Relaxed structures: F-43m AlSb(110) on Fm-3m CsF(110)

3 cells of AlSb(110) on 3 of CsF(110), with [1-1-2] along [1-1-2]; the film is strained by −3.5% and −3.5% in the plane and +2.5% along its normal. The learned potential PET-MAD placed the film on the substrate, for up to three pairs of terminations. DFT then relaxed up to 6 Å on each side of the interface, with the rest of the substrate held and the rest of the film rigid, and the same atoms of each slab alone.

The interface (33 Al, 27 Cs, 27 F and 33 Sb atoms), relaxed in r2SCAN+rVV10:
120
Lattice="4.2077 5.9507 0 -8.4155 5.9507 0 0 0 56" pbc="T T F"
Cs -0.002 0.001 6.51
Cs -4.209 5.952 6.51
Cs -0.002 5.952 6.51
F -4.196 2.971 6.709
F 0.012 2.971 6.709
F -4.196 8.922 6.709
F -6.318 5.956 8.476
F -2.111 5.956 8.476
F 2.097 5.956 8.476
Cs -2.091 2.983 8.626
Cs -6.299 8.933 8.626
Cs -2.091 8.933 8.626
Cs -4.221 5.95 10.718
Cs -0.013 5.95 10.718
Cs 4.195 5.95 10.718
F -4.205 2.975 10.776
F 0.003 2.975 10.776
F -4.205 8.925 10.776
Cs -2.104 2.975 12.854
Cs 2.104 2.975 12.854
F -6.312 5.951 12.854
F -2.104 5.951 12.854
F 2.104 5.951 12.854
Cs -2.104 8.926 12.854
Cs 0 0 14.957
F -4.208 2.975 14.957
F 0 2.975 14.957
Cs -4.208 5.951 14.957
Cs 0 5.951 14.957
F -4.208 8.926 14.957
Cs -2.104 2.975 17.061
Cs 2.104 2.975 17.061
F -6.312 5.951 17.061
F -2.104 5.951 17.061
F 2.104 5.951 17.061
Cs -2.104 8.926 17.061
F 0.002 2.969 19.113
F -4.128 2.99 19.161
Cs 0.007 5.98 19.197
F -4.281 8.91 19.15
Cs -4.219 11.876 19.172
Cs -4.197 5.938 19.308
Cs 2.057 2.915 21.203
Cs -2.026 3.032 21.24
Cs -2.11 8.904 21.237
F 2.088 5.946 21.349
F -1.986 5.926 21.429
F -6.413 5.977 21.4
F -4.133 3.218 22.943
F -4.307 8.719 23.023
Cs -4.311 11.441 23.394
Cs 0.13 6.463 23.555
Cs -4.213 5.945 23.685
F 2.441 6.975 25.465
Sb -0.055 3.936 26.566
Sb -1.497 7.957 26.63
Sb -7.029 6.018 26.708
Al -0.894 1.442 26.889
Al -1.925 5.507 27.436
Al -3.379 9.548 27.436
Al 1.026 4.397 28.974
Al -0.313 8.304 29.023
Al -5.926 6.372 29.074
Sb 1.881 6.878 29.069
Sb -3.772 4.874 29.176
Sb -5.205 8.889 29.176
Al -1.027 1.412 31.328
Sb -0.224 3.91 31.297
Sb -7.259 5.909 31.329
Sb -1.637 7.879 31.306
Al -2.39 5.369 31.381
Al -3.804 9.354 31.377
Al 1.089 4.383 33.572
Sb -3.763 4.898 33.572
Al -5.924 6.366 33.572
Sb 1.847 6.882 33.572
Al -0.313 8.35 33.572
Sb -5.166 8.866 33.572
Al -1.015 1.407 35.806
Sb -0.256 3.907 35.806
Al -2.417 5.374 35.806
Sb -7.269 5.89 35.806
Sb -1.659 7.874 35.806
Al -3.82 9.341 35.806
Al 1.089 4.383 38.04
Sb -3.763 4.898 38.04
Al -5.924 6.366 38.04
Sb 1.847 6.882 38.04
Al -0.313 8.35 38.04
Sb -5.166 8.866 38.04
Al -1.015 1.407 40.274
Sb -0.256 3.907 40.274
Al -2.417 5.374 40.274
Sb -7.269 5.89 40.274
Sb -1.659 7.874 40.274
Al -3.82 9.341 40.274
Al 1.089 4.383 42.508
Sb -3.763 4.898 42.508
Al -5.924 6.366 42.508
Sb 1.847 6.882 42.508
Al -0.313 8.35 42.508
Sb -5.166 8.866 42.508
Al -0.99 1.411 44.703
Al -2.393 5.378 44.703
Al -3.795 9.345 44.703
Sb -0.225 3.913 44.77
Sb -7.238 5.897 44.77
Sb -1.627 7.88 44.77
Sb -3.768 4.89 46.905
Sb 1.843 6.874 46.905
Sb -5.17 8.857 46.905
Al 1.062 4.367 47.089
Al -5.951 6.351 47.089
Al -0.341 8.334 47.089
Al -0.524 1.574 48.644
Al -1.927 5.542 48.644
Al -3.329 9.509 48.644
Sb -0.026 3.981 49.5
Sb -7.039 5.965 49.5
Sb -1.429 7.948 49.5

The strained slab of F-43m AlSb(110) alone (33 Al and 33 Sb atoms), relaxed in r2SCAN+rVV10:
66
Lattice="4.2077 5.9507 0 -8.4155 5.9507 0 0 0 36" pbc="T T F"
Sb -0.027 3.986 6.539
Sb -7.042 5.968 6.542
Sb -1.429 7.952 6.539
Al -0.525 1.578 7.396
Al -1.927 5.545 7.395
Al -3.329 9.511 7.396
Al 1.06 4.37 8.952
Al -5.952 6.355 8.953
Al -0.342 8.338 8.951
Sb -3.768 4.894 9.135
Sb 1.842 6.877 9.134
Sb -5.171 8.861 9.135
Al -0.991 1.415 11.339
Sb -0.226 3.917 11.269
Al -2.393 5.382 11.339
Sb -7.239 5.9 11.27
Sb -1.628 7.884 11.269
Al -3.796 9.349 11.339
Al 1.086 4.385 13.533
Sb -3.766 4.901 13.533
Al -5.927 6.369 13.533
Sb 1.844 6.885 13.533
Al -0.317 8.352 13.533
Sb -5.169 8.868 13.533
Al -1.018 1.41 15.767
Sb -0.26 3.909 15.767
Al -2.421 5.377 15.767
Sb -7.273 5.893 15.767
Sb -1.662 7.877 15.767
Al -3.823 9.344 15.767
Al 1.086 4.385 18.001
Sb -3.766 4.901 18.001
Al -5.927 6.369 18.001
Sb 1.844 6.885 18.001
Al -0.317 8.352 18.001
Sb -5.169 8.868 18.001
Al -1.018 1.41 20.235
Sb -0.26 3.909 20.235
Al -2.421 5.377 20.235
Sb -7.273 5.893 20.235
Sb -1.662 7.877 20.235
Al -3.823 9.344 20.235
Al 1.086 4.385 22.47
Sb -3.766 4.901 22.469
Al -5.927 6.369 22.47
Sb 1.844 6.885 22.469
Al -0.317 8.352 22.47
Sb -5.169 8.868 22.469
Al -0.993 1.414 24.664
Sb -0.228 3.916 24.732
Al -2.396 5.381 24.664
Sb -7.241 5.899 24.732
Sb -1.63 7.883 24.732
Al -3.798 9.348 24.664
Sb -3.771 4.893 26.866
Sb 1.84 6.877 26.866
Sb -5.173 8.86 26.866
Al 1.058 4.37 27.05
Al -5.954 6.354 27.05
Al -0.344 8.337 27.05
Al -0.527 1.577 28.606
Al -1.93 5.544 28.606
Al -3.332 9.511 28.606
Sb -0.029 3.984 29.461
Sb -7.042 5.968 29.461
Sb -1.432 7.951 29.461
